Relaxed structures from a DFT study of the aqueous cleavage of the Sn-O bond of Sn(OH)3-OSn(OH)2CH3 (a cluster model of a tin-oxo resist) by acid hydrolysis with H3O⁺; 3 further explicit waters, hydrolysis

They can include metastable forms and fragments. Learned potentials proposed many of the starting structures.

The reactants' complex (1 C, 17 H, 10 O and 2 Sn atoms, charge +1, singlet), relaxed in B3LYP-D4 in a continuum of water:
30
pbc="F F F"
C 3.382 1.403 -1.291
Sn 1.757 0.681 -0.146
O 0.497 2.523 -0.366
O 2.449 -1.327 0.369
O 0.15 -0.32 -0.949
Sn -1.347 -1.655 -0.009
O -2.74 -2.687 1.042
O -1.191 -0.218 1.745
O -1.242 -2.914 -1.588
O -2.613 -0.271 -0.851
O 1.306 0.753 1.803
O -1.984 2.021 0.301
O 0.309 -2.545 0.828
H 3.732 2.325 -0.811
H 4.156 0.626 -1.296
H 2.998 1.6 -2.301
H -0.482 2.391 -0.144
H 2.944 -1.783 -0.333
H -2.968 -2.227 1.864
H -0.247 0.062 1.92
H -0.306 0.218 -1.62
H 0.536 2.951 -1.239
H -2.668 2.706 0.332
H 1.609 -1.915 0.592
H -1.631 0.632 1.509
H 1.194 1.667 2.112
H -1.896 -2.667 -2.261
H -2.345 1.262 -0.244
H -3.536 -0.548 -0.736
H 0.177 -2.744 1.768

The products' complex (1 C, 17 H, 10 O and 2 Sn atoms, charge +1, singlet), relaxed in B3LYP-D4 in a continuum of water:
30
pbc="F F F"
C -3.107 0.232 -3.221
Sn -1.704 0.232 -1.632
O -0.15 1.506 -1.602
O -2.293 0.568 0.264
O -0.678 -1.465 -1.221
Sn 1.511 0.208 1.946
O 0.971 -0.313 3.821
O 3.094 -1.033 1.8
O 1.809 0.583 -0.142
O -0.338 1.389 1.748
O 2.027 -1.531 -1.683
O 0.183 -1.432 1.267
O 2.449 1.97 2.263
H -2.55 0.038 -4.147
H -3.833 -0.563 -3.01
H -3.582 1.221 -3.234
H 0.178 1.739 -2.487
H -3.071 1.146 0.333
H 0.248 0.248 4.144
H 2.999 -1.784 2.407
H 2.023 -0.244 -0.678
H -0.168 2.311 1.49
H -0.592 -1.559 1.84
H -0.151 -1.455 0.316
H 2.399 -2.317 -1.253
H 1.048 -1.646 -1.633
H 1.053 1.017 -0.654
H -1.172 -2.276 -1.432
H -1.11 1.058 1.173
H 2.509 2.15 3.214
